Relaxed structures: Pm-3m LaPd3(110) on P21 Te2O5(001)

4 cells of LaPd3(110) on 4 of Te2O5(001), with [1-11] along [1-10]; the film is strained by +3.8% and −2.1% in the plane and −0.3% along its normal. The learned potential PET-MAD placed the film on the substrate, for up to three pairs of terminations. DFT then relaxed up to 6 Å on each side of the interface, with the rest of the substrate held and the rest of the film rigid, and the same atoms of each slab alone.

The interface (16 La, 120 O, 48 Pd and 48 Te atoms), relaxed in r2SCAN+rVV10:
232
Lattice="4.6808 5.3706 0 -9.3615 10.7413 0 0 0 48" pbc="T T F"
O -2.918 6.211 7.003
O 1.762 6.211 7.003
O -7.599 11.581 7.003
O -2.918 11.581 7.003
Te 0.272 1.297 7.888
Te -4.409 6.667 7.888
Te 0.272 6.667 7.888
Te -4.409 12.038 7.888
O 0.951 2.681 9.116
O -3.73 8.052 9.116
O 0.951 8.052 9.116
O -3.73 13.423 9.116
O -4.258 5.297 9.27
O 0.422 5.297 9.27
O -8.939 10.668 9.27
O -4.258 10.668 9.27
O -1.611 3.908 10.124
O 3.069 3.908 10.124
O -1.682 6.608 10.087
O 2.999 6.608 10.087
O -6.292 9.278 10.124
O -1.611 9.278 10.124
O -6.363 11.978 10.087
O -1.682 11.978 10.087
Te 1.829 2.623 10.8
Te -2.852 7.994 10.8
Te 1.829 7.994 10.8
Te -2.852 13.364 10.8
Te -0.529 5.284 10.948
Te 4.152 5.284 10.948
Te -5.209 10.654 10.948
Te -0.529 10.654 10.948
O 0.676 1.296 11.644
O 0.733 3.983 11.619
O -4.005 6.667 11.644
O 0.676 6.667 11.644
O -3.947 9.354 11.619
O 0.733 9.354 11.619
O -4.005 12.037 11.644
O -3.947 14.724 11.619
O -1.886 2.541 12.46
O -6.567 7.911 12.46
O -1.886 7.911 12.46
O -6.567 13.282 12.46
O -1.356 5.239 12.641
O 3.325 5.24 12.641
O -6.036 10.61 12.641
O -1.356 10.61 12.641
Te -2.331 6.621 13.821
Te 2.349 6.621 13.821
Te -7.012 11.991 13.821
Te -2.331 11.991 13.821
O -0.688 1.565 14.657
O -5.369 6.936 14.657
O -0.688 6.936 14.657
O -5.369 12.306 14.657
O 1.652 2.971 14.754
O -3.029 8.341 14.754
O 1.652 8.341 14.754
O -3.029 13.712 14.754
Te 0.009 3.286 15.59
Te -4.672 8.656 15.59
Te 0.009 8.656 15.59
Te -4.672 14.027 15.59
O -3.696 4.667 16.77
O 0.985 4.667 16.77
O -8.377 10.037 16.77
O -3.696 10.037 16.77
O 0.438 2.013 16.953
O -4.242 7.383 16.953
O 0.438 7.383 16.953
O -4.242 12.754 16.953
O -1.616 3.296 17.754
O -1.63 5.987 17.792
O 3.051 5.987 17.792
O -6.297 8.667 17.754
O -1.616 8.667 17.754
O -6.311 11.358 17.792
O -1.63 11.358 17.792
O -6.297 14.037 17.754
Te -2.845 4.66 18.423
Te 1.836 4.66 18.423
Te -7.526 10.031 18.423
Te -2.845 10.031 18.423
Te -0.505 1.944 18.616
Te -5.186 7.315 18.616
Te -0.505 7.315 18.616
Te -5.186 12.685 18.616
O -3.97 5.987 19.246
O 0.71 5.988 19.246
O -8.651 11.358 19.246
O -3.971 11.358 19.246
O 0.724 3.308 19.285
O -3.957 8.679 19.285
O 0.724 8.679 19.285
O -3.957 14.049 19.285
O -1.902 4.592 20.085
O 2.779 4.592 20.085
O -6.583 9.962 20.085
O -1.902 9.962 20.085
O -1.356 1.937 20.268
O -6.036 7.308 20.268
O -1.356 7.308 20.268
O -6.036 12.679 20.268
Te -2.331 3.318 21.448
Te 2.349 3.318 21.448
Te -7.012 8.689 21.448
Te -2.331 8.689 21.448
O -0.688 3.634 22.284
O -5.369 9.004 22.284
O -0.688 9.004 22.284
O -5.369 14.375 22.284
O -3.029 5.039 22.381
O 1.652 5.039 22.381
O -7.709 10.41 22.381
O -3.029 10.41 22.381
Te 0.009 5.354 23.218
Te -4.672 10.725 23.218
Te 0.009 10.725 23.218
Te -4.672 16.096 23.218
O 0.908 6.75 24.426
O -3.829 6.753 24.431
O 0.94 1.363 24.459
O -3.818 12.045 24.544
O 0.4 4.105 24.639
O -4.357 9.396 24.562
O 0.356 9.445 24.578
O -4.277 14.816 24.596
O -1.591 2.562 25.195
O -1.784 5.294 25.184
O 2.958 5.302 25.377
O -6.391 7.898 25.441
O -1.631 7.934 25.381
O -1.813 10.61 25.419
O -6.459 10.657 25.377
O -6.301 13.38 25.453
Te -2.868 6.61 26.03
Te 1.849 6.773 26.043
Te -7.565 12.099 26.126
Te -0.669 3.958 26.234
Te -5.371 9.305 26.18
Te -0.64 9.319 26.207
Te -2.935 11.968 26.194
Te -5.261 14.803 26.236
O -3.988 8.052 26.794
O 0.827 8.258 26.834
O -4.218 5.406 26.863
O 0.649 5.514 26.898
O -4.157 10.61 26.931
O -4.039 13.468 26.869
O 0.793 2.735 26.954
O -8.7 10.762 26.97
O -2.094 6.382 27.707
O 2.715 6.816 27.712
O -6.461 11.966 27.751
O -1.355 9.271 27.926
O 3.432 3.988 28.011
O -6.019 9.216 27.964
O -2.443 11.976 27.998
La -3.169 4.493 28.908
La -3.482 9.017 28.92
La 1.594 5.269 29.047
La -4.426 13.169 29.208
Te -6.759 10.894 29.402
O -4.149 6.701 29.518
O 0.724 7.495 29.666
O -4.872 10.871 29.754
O -0.754 5.211 30.013
O -6.701 12.662 30.221
Te -1.219 11.94 30.407
Te -1.02 7.198 30.463
Pd -6.806 8.786 31.209
Pd -0.683 3.669 31.453
Te 3.506 6.464 31.521
Pd -1.444 9.655 31.454
Pd -3.247 4.663 31.726
Pd 2.342 3.016 32.009
Pd -4.442 15.007 32.292
Pd -2.487 7.199 32.74
Pd 0.169 7.822 32.657
Pd -3.524 11.3 32.747
Pd -5.065 6.585 32.83
Pd -6.219 10.809 32.852
Pd -2.118 2.505 33.552
Pd 2.765 5.062 33.711
La -0.261 5.297 33.854
La 0.929 1.5 33.969
Pd -4.409 8.957 34.057
La -2.598 13.639 34.126
Pd -5.466 13.086 34.156
Pd -3.281 4.92 34.34
La -1.556 9.624 34.298
Pd -2.284 7.192 35.624
Pd 0.554 7.824 35.578
Pd -6.448 10.627 35.638
Pd -3.591 11.305 35.618
Pd 1.69 3.814 35.727
Pd -5.27 6.628 35.656
Pd -4.63 15.324 35.657
Pd -1.015 3.233 35.787
Pd 0.877 1.531 37.093
La -3.218 4.885 37.148
Pd -0.293 5.559 37.093
La 2.633 6.228 37.148
La -4.388 8.913 37.148
Pd -1.463 9.587 37.093
La -5.558 12.941 37.148
Pd -2.634 13.615 37.093
Pd -1.108 3.22 38.493
Pd 1.7 3.869 38.495
Pd -5.322 6.554 38.495
Pd -2.278 7.248 38.493
Pd 0.529 7.897 38.495
Pd -6.492 10.583 38.495
Pd -3.449 11.276 38.493
Pd -4.619 15.304 38.493
Pd -3.216 4.885 40.002
Pd 2.635 6.228 40.002
Pd -4.386 8.913 40.002
Pd -5.557 12.941 40.002
La 0.877 1.528 40.198
La -0.293 5.556 40.198
La -1.463 9.584 40.198
La -2.633 13.612 40.198
Pd -1.282 3.184 41.238
Pd 1.865 3.897 41.242
Pd -5.156 6.582 41.242
Pd -2.452 7.212 41.238
Pd 0.695 7.925 41.242
Pd -6.326 10.611 41.242
Pd -3.622 11.24 41.238
Pd -4.793 15.268 41.238

The strained slab of Pm-3m LaPd3(110) alone (16 La and 48 Pd atoms), relaxed in r2SCAN+rVV10:
64
Lattice="4.6808 5.3706 0 -9.3615 10.7413 0 0 0 23.04" pbc="T T F"
La -4.121 4.861 6.541
La 1.728 6.204 6.542
La -5.294 8.889 6.541
La -6.465 12.917 6.541
Pd -0.023 1.5 6.7
Pd -1.201 5.532 6.7
Pd -2.366 9.557 6.701
Pd -3.541 13.588 6.701
Pd -2.097 3.159 7.895
Pd 0.872 3.875 7.894
Pd 3.75 4.503 7.897
Pd -3.271 7.188 7.897
Pd -0.294 7.902 7.895
Pd -7.316 10.586 7.896
Pd -4.439 11.216 7.895
Pd -1.467 11.93 7.894
Pd -4.123 4.859 9.393
Pd 1.728 6.202 9.393
Pd -5.294 8.887 9.394
Pd -6.464 12.915 9.394
La -0.027 1.504 9.508
La -1.198 5.532 9.508
La -2.368 9.559 9.508
La -3.539 13.587 9.508
Pd -2.1 3.173 10.895
Pd 0.872 3.862 10.896
Pd 3.751 4.515 10.895
Pd -3.27 7.2 10.896
Pd -0.297 7.889 10.896
Pd -7.319 10.574 10.896
Pd -4.44 11.228 10.895
Pd -1.467 11.917 10.895
Pd -0.03 1.505 12.379
La -4.125 4.859 12.434
Pd -1.2 5.533 12.379
La 1.726 6.201 12.434
La -5.295 8.887 12.434
Pd -2.371 9.56 12.379
La -6.465 12.915 12.434
Pd -3.541 13.588 12.379
Pd -2.015 3.193 13.779
Pd 0.792 3.843 13.782
Pd 3.836 4.536 13.779
Pd -3.186 7.221 13.779
Pd -0.378 7.871 13.782
Pd -7.399 10.556 13.782
Pd -4.356 11.249 13.779
Pd -1.548 11.898 13.782
Pd -4.123 4.859 15.289
Pd 1.728 6.201 15.289
Pd -5.294 8.887 15.289
Pd -6.464 12.915 15.289
La -0.03 1.502 15.484
La -1.2 5.529 15.484
La -2.37 9.557 15.484
La -3.541 13.585 15.484
Pd -2.189 3.158 16.525
Pd 0.958 3.871 16.528
Pd 3.662 4.5 16.525
Pd -3.359 7.186 16.525
Pd -0.212 7.899 16.528
Pd -7.233 10.584 16.528
Pd -4.529 11.214 16.525
Pd -1.382 11.926 16.528

The interface (16 La, 120 O, 48 Pd and 48 Te atoms), relaxed in r2SCAN+rVV10:
232
Lattice="4.6808 5.3706 0 -9.3615 10.7413 0 0 0 48" pbc="T T F"
O -2.918 6.211 6.729
O 1.762 6.211 6.729
O -7.599 11.581 6.729
O -2.918 11.581 6.729
Te 0.272 1.297 7.614
Te -4.409 6.667 7.614
Te 0.272 6.667 7.614
Te -4.409 12.038 7.614
O 0.951 2.681 8.842
O -3.73 8.052 8.842
O 0.951 8.052 8.842
O -3.73 13.423 8.842
O -4.258 5.297 8.996
O 0.422 5.297 8.996
O -8.939 10.668 8.996
O -4.258 10.668 8.996
O -1.682 6.608 9.813
O 2.999 6.608 9.813
O -6.363 11.978 9.813
O -1.682 11.978 9.813
O -1.611 3.908 9.85
O 3.069 3.908 9.85
O -6.292 9.278 9.85
O -1.611 9.278 9.85
Te 1.829 2.623 10.526
Te -2.852 7.994 10.526
Te 1.829 7.994 10.526
Te -2.852 13.364 10.526
Te -0.529 5.284 10.674
Te 4.152 5.284 10.674
Te -5.209 10.654 10.674
Te -0.529 10.654 10.674
O 0.733 3.983 11.345
O -3.947 9.354 11.345
O 0.733 9.354 11.345
O -3.947 14.724 11.345
O 0.676 1.296 11.37
O -4.005 6.667 11.37
O 0.676 6.667 11.37
O -4.005 12.037 11.37
O -1.886 2.541 12.186
O -6.567 7.911 12.186
O -1.886 7.911 12.186
O -6.567 13.282 12.186
O -1.356 5.239 12.367
O 3.325 5.24 12.367
O -6.036 10.61 12.367
O -1.356 10.61 12.367
Te -2.331 6.621 13.547
Te 2.349 6.621 13.547
Te -7.012 11.991 13.547
Te -2.331 11.991 13.547
O -0.688 1.565 14.383
O -5.369 6.936 14.383
O -0.688 6.936 14.383
O -5.369 12.306 14.383
O 1.652 2.971 14.48
O -3.029 8.341 14.48
O 1.652 8.341 14.48
O -3.029 13.712 14.48
Te 0.009 3.286 15.316
Te -4.672 8.656 15.316
Te 0.009 8.656 15.316
Te -4.672 14.027 15.316
O -3.696 4.667 16.496
O 0.985 4.667 16.496
O -8.377 10.037 16.496
O -3.696 10.037 16.496
O 0.438 2.013 16.679
O -4.242 7.383 16.679
O 0.438 7.383 16.679
O -4.242 12.754 16.679
O -1.616 3.296 17.48
O -1.63 5.987 17.518
O 3.051 5.987 17.518
O -6.297 8.667 17.48
O -1.616 8.667 17.48
O -6.311 11.358 17.518
O -1.63 11.358 17.518
O -6.297 14.037 17.48
Te -2.845 4.66 18.149
Te 1.836 4.66 18.149
Te -7.526 10.031 18.149
Te -2.845 10.031 18.149
Te -0.505 1.944 18.341
Te -5.186 7.315 18.341
Te -0.505 7.315 18.341
Te -5.186 12.685 18.341
O 0.724 3.308 19.01
O -3.97 5.987 18.972
O 0.71 5.988 18.972
O -3.957 8.679 19.01
O 0.724 8.679 19.01
O -8.651 11.358 18.972
O -3.971 11.358 18.972
O -3.957 14.049 19.01
O -1.902 4.592 19.811
O 2.779 4.592 19.811
O -6.583 9.962 19.811
O -1.902 9.962 19.811
O -1.356 1.937 19.994
O -6.036 7.308 19.994
O -1.356 7.308 19.994
O -6.036 12.679 19.994
Te -2.331 3.318 21.174
Te 2.349 3.318 21.174
Te -7.012 8.689 21.174
Te -2.331 8.689 21.174
O -0.688 3.634 22.01
O -5.369 9.004 22.01
O -0.688 9.004 22.01
O -5.369 14.375 22.01
O -3.029 5.039 22.107
O 1.652 5.039 22.107
O -7.709 10.41 22.107
O -3.029 10.41 22.107
Te 0.009 5.354 22.944
Te -4.672 10.725 22.944
Te 0.009 10.725 22.944
Te -4.672 16.096 22.944
O 0.963 1.327 24.124
O -3.673 12.047 24.131
O -3.669 6.635 24.25
O 0.987 6.725 24.161
O -4.171 14.747 24.211
O 0.49 4.043 24.256
O -4.288 9.393 24.288
O 0.382 9.412 24.33
O 3.066 5.259 25.015
O -6.417 10.535 25.02
O -6.234 13.268 24.998
O -1.559 2.593 25.116
O -6.206 7.768 25.113
O -1.648 5.222 25.196
O -1.764 10.513 25.219
O -1.506 7.845 25.271
Te 1.915 6.633 25.783
Te -7.495 11.972 25.766
Te -2.863 11.994 25.804
Te -5.149 14.633 25.823
Te -0.409 3.924 25.926
Te -2.833 6.59 25.946
Te -5.285 9.232 25.939
Te -0.514 9.28 26.031
O -4.156 10.737 26.539
O 0.826 2.621 26.568
O 0.746 5.354 26.611
O -3.878 8.079 26.591
O -8.737 10.689 26.586
O -3.892 13.406 26.566
O 0.847 8.054 26.715
O -4.084 5.303 26.753
O -6.433 11.91 27.312
O 3.172 3.835 27.365
O 2.838 6.671 27.486
O -1.075 3.969 27.627
O -6.08 9.138 27.577
O -2.153 11.734 27.615
O -2.078 6.538 27.667
O -1.311 9.195 27.809
Te -3.081 10.256 28.474
Te 3.11 5.151 28.881
La -2.549 3.306 29.061
O -4.311 11.973 29.219
Pd 0.69 4.91 29.296
Te -6.272 12.252 29.29
Pd -6.673 9.798 29.581
La -1.512 7.179 29.686
O -1.299 1.557 30.098
O -1.315 5.014 30.082
O -2.225 10.407 30.144
Pd 2.546 3.466 30.984
Te -4.285 6.149 31.2
La -3.058 12.252 31.293
La 0.308 0.452 31.405
Pd 1.686 6.266 31.379
Pd -5.169 8.582 31.369
Pd 0.775 8.852 31.752
Pd -5.995 11.413 31.76
Pd -0.257 4.281 31.86
Pd -2.579 5.814 33.138
Pd -7.093 9.287 33.136
Pd -1.175 10.484 33.119
Pd -5.068 13.898 33.067
Pd -1.425 2.085 33.175
Pd 1.306 2.474 33.181
Pd -0.097 6.665 33.237
Pd -3.867 10.033 33.174
La 2.164 4.958 34.274
La -4.814 7.571 34.376
Pd -1.982 8.264 34.494
Pd -8.97 10.918 34.483
Pd -3.025 12.297 34.489
Pd -0.688 4.292 34.579
La 1.031 8.927 34.573
La -5.975 11.61 34.625
Pd -1.601 1.885 35.998
Pd 1.325 2.556 35.998
Pd -2.771 5.913 35.998
Pd 0.155 6.584 35.998
Pd -6.866 9.27 35.998
Pd -3.941 9.941 35.998
Pd -1.015 10.612 35.998
Pd -5.111 13.969 35.998
La -0.722 4.242 37.437
La -1.892 8.27 37.437
La -8.913 10.955 37.437
La -3.063 12.298 37.437
Pd 2.181 4.898 37.506
Pd -4.84 7.583 37.506
Pd 1.011 8.926 37.506
Pd -6.01 11.611 37.506
Pd -2.847 5.897 38.853
Pd 3.004 7.24 38.853
Pd -4.017 9.925 38.853
Pd -5.187 13.953 38.853
Pd 1.392 2.573 38.975
Pd 0.222 6.601 38.975
Pd -6.799 9.286 38.975
Pd -0.948 10.629 38.975
Pd -0.59 4.237 40.234
Pd -1.76 8.265 40.234
Pd -8.782 10.951 40.234
Pd -2.931 12.293 40.234
La 2.26 4.863 40.57
La -4.762 7.548 40.57
La 1.089 8.891 40.57
La -5.932 11.576 40.57
Pd -1.063 1.919 41.465
Pd -2.233 5.947 41.465
Pd -3.404 9.975 41.465
Pd -4.574 14.003 41.465

The strained slab of Pm-3m LaPd3(110) alone (16 La and 48 Pd atoms), relaxed in r2SCAN+rVV10:
64
Lattice="4.6808 5.3706 0 -9.3615 10.7413 0 0 0 25.6" pbc="T T F"
Pd 0.176 7.211 7.248
Pd -6.223 9.277 7.46
Pd 0.013 10.249 7.752
Pd -6.293 14.208 8.04
La -0.243 4.279 8.332
Pd 2.229 5.937 8.347
La -1.974 8.263 8.312
La -2.916 12.269 8.344
La -8.692 10.784 8.4
Pd -4.679 7.425 8.643
Pd -5.742 11.619 8.645
Pd -2.781 3.302 8.669
Pd -2.594 5.854 9.862
Pd -3.807 9.908 9.879
Pd 1.609 2.443 10.003
Pd 0.133 6.641 9.988
Pd -1.006 1.9 10.145
Pd -6.668 9.203 10.067
Pd -1.052 10.577 10.106
Pd -4.695 13.871 10.096
La 2.425 4.897 11.304
Pd -0.515 4.29 11.372
Pd -1.762 8.209 11.39
La 1.201 8.921 11.423
Pd -8.649 10.87 11.422
Pd -2.859 12.22 11.425
La -4.614 7.541 11.494
La -5.765 11.569 11.524
Pd -1.392 1.851 12.921
Pd 1.533 2.522 12.921
Pd -2.562 5.879 12.921
Pd 0.363 6.55 12.921
Pd -6.658 9.236 12.921
Pd -3.733 9.907 12.921
Pd -0.807 10.578 12.921
Pd -4.903 13.935 12.921
La -0.514 4.208 14.36
Pd 2.39 4.864 14.43
Pd -4.631 7.549 14.43
La -1.684 8.236 14.36
Pd 1.22 8.892 14.43
La -8.705 10.922 14.36
Pd -5.802 11.577 14.43
La -2.854 12.264 14.36
Pd -1.469 1.835 15.776
Pd -2.639 5.863 15.776
Pd -3.809 9.891 15.776
Pd -4.979 13.919 15.776
Pd 1.6 2.539 15.899
Pd 0.43 6.567 15.899
Pd -6.591 9.252 15.899
Pd -0.74 10.595 15.899
Pd -0.382 4.204 17.157
Pd -1.552 8.232 17.157
Pd -8.573 10.917 17.157
Pd -2.723 12.259 17.157
La 2.468 4.829 17.494
La -4.553 7.514 17.494
La 1.298 8.857 17.494
La -5.724 11.542 17.494
Pd -0.855 1.885 18.388
Pd -2.025 5.913 18.388
Pd -3.195 9.941 18.388
Pd -4.366 13.969 18.388

The interface (16 La, 120 O, 48 Pd and 48 Te atoms), relaxed in r2SCAN+rVV10:
232
Lattice="4.6808 5.3706 0 -9.3615 10.7413 0 0 0 48" pbc="T T F"
O -2.918 6.211 6.893
O 1.762 6.211 6.893
O -7.599 11.581 6.893
O -2.918 11.581 6.893
Te 0.272 1.297 7.779
Te -4.409 6.667 7.779
Te 0.272 6.667 7.779
Te -4.409 12.038 7.779
O 0.951 2.681 9.007
O -3.73 8.052 9.007
O 0.951 8.052 9.007
O -3.73 13.423 9.007
O -4.258 5.297 9.161
O 0.422 5.297 9.161
O -8.939 10.668 9.161
O -4.258 10.668 9.161
O -1.611 3.908 10.015
O 3.069 3.908 10.015
O -1.682 6.608 9.978
O 2.999 6.608 9.978
O -6.292 9.278 10.015
O -1.611 9.278 10.015
O -6.363 11.978 9.978
O -1.682 11.978 9.978
Te 1.829 2.623 10.691
Te -2.852 7.994 10.691
Te 1.829 7.994 10.691
Te -2.852 13.364 10.691
Te -0.529 5.284 10.839
Te 4.152 5.284 10.839
Te -5.209 10.654 10.839
Te -0.529 10.654 10.839
O 0.676 1.296 11.535
O 0.733 3.983 11.51
O -4.005 6.667 11.535
O 0.676 6.667 11.535
O -3.947 9.354 11.51
O 0.733 9.354 11.51
O -4.005 12.037 11.535
O -3.947 14.724 11.51
O -1.886 2.541 12.351
O -6.567 7.911 12.351
O -1.886 7.911 12.351
O -6.567 13.282 12.351
O -1.356 5.239 12.532
O 3.325 5.24 12.532
O -6.036 10.61 12.532
O -1.356 10.61 12.532
Te -2.331 6.621 13.712
Te 2.349 6.621 13.712
Te -7.012 11.991 13.712
Te -2.331 11.991 13.712
O -0.688 1.565 14.548
O -5.369 6.936 14.548
O -0.688 6.936 14.548
O -5.369 12.306 14.548
O 1.652 2.971 14.645
O -3.029 8.341 14.645
O 1.652 8.341 14.645
O -3.029 13.712 14.645
Te 0.009 3.286 15.481
Te -4.672 8.656 15.481
Te 0.009 8.656 15.481
Te -4.672 14.027 15.481
O -3.696 4.667 16.661
O 0.985 4.667 16.661
O -8.377 10.037 16.661
O -3.696 10.037 16.661
O 0.438 2.013 16.844
O -4.242 7.383 16.844
O 0.438 7.383 16.844
O -4.242 12.754 16.844
O -1.616 3.296 17.645
O -6.297 8.667 17.645
O -1.616 8.667 17.645
O -6.297 14.037 17.645
O -1.63 5.987 17.683
O 3.051 5.987 17.683
O -6.311 11.358 17.683
O -1.63 11.358 17.683
Te -2.845 4.66 18.314
Te 1.836 4.66 18.314
Te -7.526 10.031 18.314
Te -2.845 10.031 18.314
Te -0.505 1.944 18.506
Te -5.186 7.315 18.506
Te -0.505 7.315 18.506
Te -5.186 12.685 18.506
O -3.97 5.987 19.137
O 0.71 5.988 19.137
O -8.651 11.358 19.137
O -3.971 11.358 19.137
O 0.724 3.308 19.175
O -3.957 8.679 19.175
O 0.724 8.679 19.175
O -3.957 14.049 19.175
O -1.902 4.592 19.976
O 2.779 4.592 19.976
O -6.583 9.962 19.976
O -1.902 9.962 19.976
O -1.356 1.937 20.159
O -6.036 7.308 20.159
O -1.356 7.308 20.159
O -6.036 12.679 20.159
Te -2.331 3.318 21.339
Te 2.349 3.318 21.339
Te -7.012 8.689 21.339
Te -2.331 8.689 21.339
O -0.688 3.634 22.175
O -5.369 9.004 22.175
O -0.688 9.004 22.175
O -5.369 14.375 22.175
O -3.029 5.039 22.272
O 1.652 5.039 22.272
O -7.709 10.41 22.272
O -3.029 10.41 22.272
Te 0.009 5.354 23.108
Te -4.672 10.725 23.108
Te 0.009 10.725 23.108
Te -4.672 16.096 23.108
O 1.004 1.367 24.25
O 0.926 6.716 24.324
O -3.709 12.079 24.345
O 0.444 4.042 24.426
O -3.734 6.69 24.376
O -4.252 9.431 24.486
O 0.387 9.429 24.482
O -4.253 14.806 24.46
O -6.351 10.64 25.237
O -1.618 2.575 25.273
O -1.689 5.272 25.31
O 2.96 5.265 25.254
O -6.26 13.343 25.269
O -6.274 7.945 25.356
O -1.625 7.954 25.397
O -1.69 10.665 25.384
Te -7.516 12.056 25.915
Te -2.872 6.652 26.043
Te 1.797 6.657 25.983
Te -2.876 12.075 26.016
Te -0.499 3.93 26.072
Te -5.228 14.722 26.111
Te -5.214 9.338 26.155
Te -0.521 9.327 26.17
O 0.768 2.682 26.733
O -8.762 10.787 26.703
O 0.623 5.334 26.81
O 0.723 8.038 26.811
O -3.943 8.055 26.834
O -3.954 13.462 26.798
O -4.03 5.334 26.895
O -4.026 10.735 26.852
O 2.746 6.637 27.626
O -6.611 11.945 27.575
O -1.413 3.792 27.71
O 3.325 3.98 27.826
O -1.967 6.542 27.782
O -6.037 9.333 27.837
O -2.049 11.99 27.797
O -1.349 9.283 27.91
Te -2.562 10.481 28.916
Te -7.378 10.637 28.893
Te -2.191 5.025 28.987
Te 2.688 5.404 29.161
O -0.3 0.709 29.607
O -0.503 5.255 29.775
O -7.109 12.171 30.067
O -1.182 10.965 30.192
Pd 2.827 3.353 30.815
Pd -3.792 6.04 30.751
Pd -5.882 9.829 30.835
Pd 1.54 7.267 30.903
Pd -0.591 2.489 30.981
Pd -3.918 14.587 30.993
Pd -1.34 6.882 31.099
Pd -3.502 10.514 31.299
La -6.462 7.42 31.936
La 0.503 4.855 32.031
La -0.616 9.206 31.983
La -7.802 11.674 32.221
Pd -2.379 4.23 32.309
Pd 3.357 5.542 32.337
Pd -3.468 8.145 32.41
Pd -4.899 12.46 32.382
Pd -5.559 9.903 33.629
Pd -4.447 5.884 33.719
Pd 1.353 7.261 33.709
Pd -0.379 2.59 33.771
Pd 2.504 3.25 33.772
Pd -1.454 6.604 33.791
Pd -2.564 10.621 33.83
Pd -3.763 14.629 33.779
Pd -6.47 7.622 35.124
La -2.408 4.231 35.182
Pd 0.511 4.924 35.167
La 3.432 5.573 35.188
La -3.559 8.258 35.199
Pd -0.621 8.933 35.155
Pd -7.659 11.621 35.208
La -4.727 12.281 35.161
Pd -0.357 2.552 36.657
Pd 2.578 3.235 36.659
Pd -4.443 5.92 36.659
Pd -1.528 6.58 36.657
Pd 1.408 7.263 36.659
Pd -5.614 9.948 36.659
Pd -2.698 10.607 36.657
Pd -3.868 14.635 36.657
La 0.523 4.908 38.089
La -6.498 7.593 38.089
La -0.647 8.936 38.089
La -7.669 11.622 38.089
Pd -2.401 4.234 38.195
Pd 3.45 5.577 38.195
Pd -3.571 8.262 38.195
Pd -4.742 12.29 38.195
Pd -0.405 2.536 39.667
Pd 2.627 3.252 39.674
Pd -4.395 5.937 39.674
Pd -1.575 6.564 39.667
Pd 1.456 7.28 39.674
Pd -5.565 9.965 39.674
Pd -2.745 10.592 39.667
Pd -3.915 14.62 39.667
Pd 0.525 4.906 40.87
Pd -6.496 7.591 40.87
Pd -0.645 8.934 40.87
Pd -7.666 11.619 40.87
La -2.398 4.24 41.081
La 3.453 5.582 41.081
La -3.568 8.268 41.081
La -4.739 12.296 41.081

The strained slab of Pm-3m LaPd3(110) alone (16 La and 48 Pd atoms), relaxed in r2SCAN+rVV10:
64
Lattice="4.6808 5.3706 0 -9.3615 10.7413 0 0 0 23.04" pbc="T T F"
Pd -0.526 2.493 6.494
Pd 2.649 3.17 6.493
Pd -4.372 5.855 6.493
Pd -1.696 6.521 6.494
Pd 1.479 7.198 6.493
Pd -5.542 9.883 6.493
Pd -2.866 10.549 6.494
Pd -4.036 14.577 6.494
La 0.477 4.846 7.57
La -6.544 7.531 7.57
La -0.694 8.874 7.57
La -7.715 11.559 7.57
Pd -2.449 4.174 7.757
Pd 3.402 5.517 7.757
Pd -3.619 8.202 7.757
Pd -4.789 12.23 7.757
Pd -0.356 2.5 9.228
Pd 2.482 3.164 9.227
Pd -4.539 5.849 9.227
Pd -1.526 6.528 9.228
Pd 1.312 7.192 9.227
Pd -5.709 9.877 9.227
Pd -2.696 10.556 9.228
Pd -3.867 14.584 9.228
La -2.448 4.175 10.618
Pd 0.478 4.846 10.635
La 3.403 5.517 10.618
Pd -6.543 7.532 10.635
La -3.618 8.203 10.618
Pd -0.692 8.874 10.635
Pd -7.714 11.56 10.635
La -4.788 12.231 10.618
Pd -0.405 2.491 12.11
Pd 2.531 3.174 12.112
Pd -4.49 5.859 12.112
Pd -1.575 6.519 12.11
Pd 1.361 7.202 12.112
Pd -5.661 9.887 12.112
Pd -2.745 10.547 12.11
Pd -3.915 14.575 12.11
La 0.476 4.848 13.542
La -6.546 7.533 13.542
La -0.695 8.876 13.542
La -7.716 11.561 13.542
Pd -2.448 4.174 13.648
Pd 3.403 5.516 13.648
Pd -3.619 8.202 13.648
Pd -4.789 12.23 13.648
Pd -0.452 2.475 15.121
Pd 2.579 3.191 15.127
Pd -4.442 5.877 15.127
Pd -1.622 6.503 15.121
Pd 1.409 7.219 15.127
Pd -5.612 9.905 15.127
Pd -2.792 10.531 15.121
Pd -3.962 14.559 15.121
Pd 0.478 4.845 16.323
Pd -6.543 7.531 16.323
Pd -0.692 8.873 16.323
Pd -7.713 11.559 16.323
La -2.445 4.179 16.534
La 3.406 5.522 16.534
La -3.616 8.207 16.534
La -4.786 12.235 16.534
